Relaxed structures from a DFT study of Mo substituting for Al at the Σ3 (112)[1-10] symmetric tilt grain boundary in CsCl-type RuAl

They can include metastable forms and reference structures, such as a clean host or a free molecule. Learned potentials proposed many of the starting structures, and made any amorphous part.

A bicrystal and its third vector (Al87MoRu88), relaxed in r2SCAN:
176
Lattice="8.4373 5.1668 0 -8.4373 5.1668 0 0 0.0002 27.0929" pbc="T T T"
Al 1.055 0.951 0
Ru -3.164 3.515 0
Ru 1.054 3.515 0
Ru 5.273 3.517 0
Al -3.165 6.118 0
Al 1.054 6.118 0
Al 5.272 6.118 0
Ru 1.054 8.684 0
Ru -5.274 5.133 1.255
Ru -1.055 5.131 1.255
Ru 3.163 5.133 1.255
Ru 7.382 5.132 1.255
Al -1.055 2.57 1.362
Al 3.163 2.571 1.362
Al -1.055 7.736 1.362
Al 3.164 7.738 1.362
Ru 1.054 1.678 2.456
Al -3.164 4.268 2.518
Al 1.054 4.268 2.518
Al 5.272 4.268 2.518
Ru -3.166 6.846 2.455
Ru 1.055 6.846 2.455
Ru 5.273 6.845 2.456
Al 1.055 9.434 2.518
Al -1.055 0.876 3.747
Ru -5.274 3.453 3.737
Ru -1.055 3.453 3.737
Ru 3.163 3.453 3.737
Al -5.274 6.043 3.746
Al -1.055 6.04 3.738
Al 3.163 6.043 3.746
Ru -1.055 8.621 3.737
Al -3.165 2.572 4.922
Al 1.054 2.572 4.922
Ru -7.383 5.163 4.932
Ru -3.164 5.163 4.931
Ru 1.053 5.163 4.931
Ru 5.272 5.163 4.932
Al -3.166 7.739 4.922
Al 1.055 7.739 4.922
Ru -1.055 1.736 6.168
Al -5.272 4.323 6.169
Al -1.055 4.319 6.17
Al 3.161 4.323 6.169
Ru -5.275 6.905 6.17
Ru -1.055 6.9 6.156
Ru 3.164 6.905 6.17
Al -1.055 9.487 6.169
Al 1.053 0.851 7.369
Ru -3.166 3.435 7.369
Ru 1.056 3.435 7.369
Ru 5.268 3.436 7.366
Al -3.164 6.018 7.366
Al 1.053 6.018 7.366
Al 5.273 6.018 7.369
Ru 1.059 8.603 7.366
Al -1.055 2.598 8.615
Al 3.165 2.599 8.619
Ru -5.272 5.175 8.602
Ru -1.055 5.17 8.602
Ru 3.161 5.175 8.602
Ru 7.382 5.171 8.6
Al -1.055 7.754 8.575
Al 3.162 7.766 8.619
Ru 1.053 1.721 9.803
Al -3.162 4.298 9.794
Al 1.051 4.298 9.794
Al 5.274 4.301 9.79
Ru -3.155 6.89 9.802
Ru 1.044 6.89 9.802
Ru 5.274 6.888 9.803
Al 1.053 9.467 9.79
Al -1.055 0.891 11.012
Al -1.055 6.043 11.02
Al -5.264 6.086 11.014
Al 3.153 6.086 11.014
Ru -5.276 3.506 11.085
Ru -1.055 3.484 11.095
Ru 3.165 3.506 11.085
Ru -1.055 8.625 11.054
Al -3.172 2.608 12.18
Al 1.061 2.608 12.18
Al -3.18 7.77 12.185
Al 1.069 7.77 12.185
Ru -7.408 5.207 12.259
Ru -3.17 5.214 12.285
Ru 1.059 5.214 12.285
Ru 5.297 5.207 12.259
Ru -1.055 1.65 13.546
Al -5.295 4.23 13.546
Al 3.185 4.23 13.546
Al -1.055 4.256 13.546
Ru -5.3 6.812 13.546
Ru 3.189 6.812 13.546
Ru -1.055 6.894 13.546
Mo -1.055 9.42 13.546
Ru -7.408 5.207 14.833
Ru -3.17 5.214 14.807
Ru 1.059 5.214 14.806
Ru 5.297 5.207 14.832
Al -3.172 2.608 14.911
Al 1.061 2.608 14.911
Al -3.18 7.771 14.907
Al 1.069 7.771 14.907
Ru -5.276 3.506 16.007
Ru -1.055 3.485 15.997
Ru 3.165 3.506 16.007
Ru -1.055 8.625 16.038
Al -1.055 0.891 16.08
Al -1.055 6.043 16.071
Al -5.264 6.087 16.078
Al 3.154 6.087 16.078
Ru 1.053 1.722 17.289
Al -3.162 4.298 17.298
Al 1.051 4.298 17.298
Al 5.274 4.301 17.302
Ru -3.155 6.891 17.29
Ru 1.044 6.891 17.29
Ru 5.274 6.888 17.289
Al 1.053 9.468 17.302
Al -1.055 2.598 18.477
Al 3.165 2.599 18.473
Ru -5.272 5.175 18.489
Ru -1.055 5.17 18.49
Ru 3.161 5.175 18.489
Ru 7.382 5.171 18.492
Al -1.055 7.755 18.517
Al 3.162 7.766 18.473
Al 1.053 0.851 19.723
Ru -3.166 3.435 19.723
Ru 1.056 3.435 19.723
Ru 5.268 3.436 19.726
Al -3.164 6.019 19.726
Al 1.053 6.019 19.726
Al 5.273 6.018 19.723
Ru 1.059 8.603 19.726
Ru -1.055 1.737 20.924
Al -5.272 4.324 20.923
Al -1.055 4.319 20.922
Al 3.161 4.324 20.923
Ru -5.275 6.905 20.922
Ru -1.055 6.9 20.936
Ru 3.164 6.905 20.922
Al -1.055 9.487 20.923
Al -3.165 2.572 22.17
Al 1.054 2.572 22.17
Ru -7.383 5.163 22.16
Ru -3.164 5.164 22.161
Ru 1.053 5.164 22.161
Ru 5.272 5.163 22.16
Al -3.166 7.739 22.17
Al 1.055 7.739 22.17
Al -1.055 0.877 23.345
Al -5.274 6.043 23.345
Al 3.163 6.043 23.345
Ru -5.274 3.454 23.355
Ru -1.055 3.454 23.355
Ru 3.163 3.454 23.355
Al -1.055 6.04 23.354
Ru -1.055 8.621 23.355
Ru 1.054 1.678 24.636
Al -3.164 4.268 24.574
Al 1.054 4.268 24.574
Al 5.272 4.268 24.574
Ru -3.166 6.846 24.636
Ru 1.055 6.846 24.636
Ru 5.273 6.845 24.636
Al 1.055 9.435 24.574
Al -1.055 2.57 25.729
Al 3.163 2.571 25.73
Al -1.055 7.736 25.73
Al 3.164 7.738 25.73
Ru -5.274 5.133 25.837
Ru -1.055 5.132 25.837
Ru 3.163 5.133 25.837
Ru 7.382 5.132 25.837

A bicrystal and its third vector (Al43MoRu44), relaxed in r2SCAN:
88
Lattice="4.2186 5.1668 0.0002 -4.2186 5.1668 0.0002 0 0.0012 27.1117" pbc="T T T"
Ru 1.057 3.518 0.001
Al -3.163 6.121 0.001
Al 1.054 6.121 0.001
Ru 1.052 8.685 0.001
Ru -1.055 5.135 1.257
Ru 3.164 5.135 1.257
Al -1.055 2.573 1.361
Al -1.055 7.738 1.365
Ru 1.053 1.681 2.458
Al -3.164 4.269 2.518
Al 1.054 4.269 2.518
Ru 1.056 6.847 2.458
Ru -1.055 3.454 3.737
Al -1.055 6.041 3.74
Al 3.164 6.044 3.748
Ru -1.055 8.622 3.74
Al 1.053 2.573 4.923
Ru -3.165 5.164 4.931
Ru 1.055 5.164 4.932
Al 1.056 7.739 4.923
Ru -1.055 1.737 6.17
Al -1.055 4.32 6.168
Al 3.164 4.321 6.172
Ru -1.055 6.901 6.159
Ru 1.052 3.434 7.369
Al -3.165 6.017 7.37
Al 1.055 6.017 7.37
Ru 1.057 8.601 7.369
Al -1.055 2.595 8.621
Ru -1.055 5.165 8.6
Ru 3.164 5.166 8.605
Al -1.055 7.747 8.582
Ru 1.056 1.723 9.807
Al -3.164 4.3 9.798
Al 1.054 4.3 9.798
Ru 1.053 6.89 9.807
Al -1.055 6.061 11.007
Al 3.164 6.06 11.021
Ru -1.055 3.494 11.099
Ru -1.055 8.629 11.06
Al 1.047 2.604 12.193
Al 1.062 7.771 12.193
Ru -3.186 5.207 12.271
Ru 1.076 5.207 12.271
Ru -1.055 1.649 13.557
Mo 3.164 4.249 13.557
Al -1.055 4.268 13.557
Ru -1.055 6.87 13.557
Ru -3.186 5.208 14.844
Ru 1.076 5.208 14.844
Al 1.048 2.605 14.921
Al 1.062 7.772 14.921
Ru -1.055 3.494 16.015
Al -1.055 6.061 16.107
Al 3.164 6.06 16.093
Ru -1.055 8.63 16.055
Ru 1.056 1.723 17.308
Al -3.164 4.3 17.316
Al 1.054 4.3 17.316
Ru 1.053 6.89 17.307
Al -1.055 2.595 18.493
Ru -1.055 5.165 18.514
Ru 3.164 5.167 18.509
Al -1.055 7.747 18.532
Ru 1.052 3.435 19.746
Al -3.165 6.017 19.744
Al 1.055 6.018 19.744
Ru 1.057 8.601 19.746
Ru -1.055 1.737 20.943
Al -1.055 4.32 20.946
Al 3.164 4.321 20.942
Ru -1.055 6.901 20.956
Al 1.053 2.573 22.191
Ru -3.165 5.164 22.182
Ru 1.055 5.164 22.183
Al 1.056 7.74 22.191
Ru -1.055 3.454 23.377
Al -1.055 6.041 23.375
Al 3.164 6.044 23.367
Ru -1.055 8.622 23.375
Al -3.163 4.27 24.595
Al 1.054 4.27 24.596
Ru 1.053 1.681 24.656
Ru 1.056 6.848 24.656
Al -1.055 2.572 25.753
Al -1.055 7.737 25.75
Ru -1.055 5.135 25.857
Ru 3.164 5.134 25.857

A bicrystal and its third vector (Al21MoRu22), relaxed in r2SCAN:
44
Lattice="4.2186 0 0 0 5.1668 0.0006 0 0.0031 27.1562" pbc="T T T"
Al 1.055 0.954 -0.001
Ru 1.055 3.52 -0.001
Ru 3.164 5.138 1.259
Al 3.164 2.576 1.362
Ru 1.055 1.686 2.458
Al 1.055 4.275 2.516
Al 3.164 0.88 3.741
Ru 3.164 3.46 3.738
Ru 1.055 0.003 4.932
Al 1.055 2.578 4.924
Ru 3.164 1.735 6.161
Al 3.164 4.32 6.17
Al 1.055 0.855 7.376
Ru 1.055 3.437 7.37
Al 3.164 2.578 8.59
Ru 3.164 5.156 8.602
Ru 1.055 1.733 9.817
Al 1.055 4.311 9.81
Al 3.164 0.892 11.002
Ru 3.164 3.473 11.082
Al 1.055 2.618 12.209
Ru 1.055 0.049 12.283
Ru 3.164 1.696 13.578
Mo 3.165 4.267 13.578
Ru 1.055 0.049 14.872
Al 1.055 2.619 14.947
Ru 3.164 3.473 16.074
Al 3.164 0.892 16.154
Ru 1.055 1.734 17.338
Al 1.055 4.311 17.346
Al 3.164 2.578 18.566
Ru 3.164 5.156 18.554
Al 1.055 0.855 19.779
Ru 1.055 3.438 19.786
Ru 3.164 1.735 20.995
Al 3.164 4.321 20.986
Ru 1.055 0.003 22.222
Al 1.055 2.579 22.232
Al 3.164 0.88 23.415
Ru 3.164 3.46 23.418
Al 1.055 4.276 24.638
Ru 1.055 1.687 24.697
Al 3.164 2.574 25.794
Ru 3.164 5.136 25.898
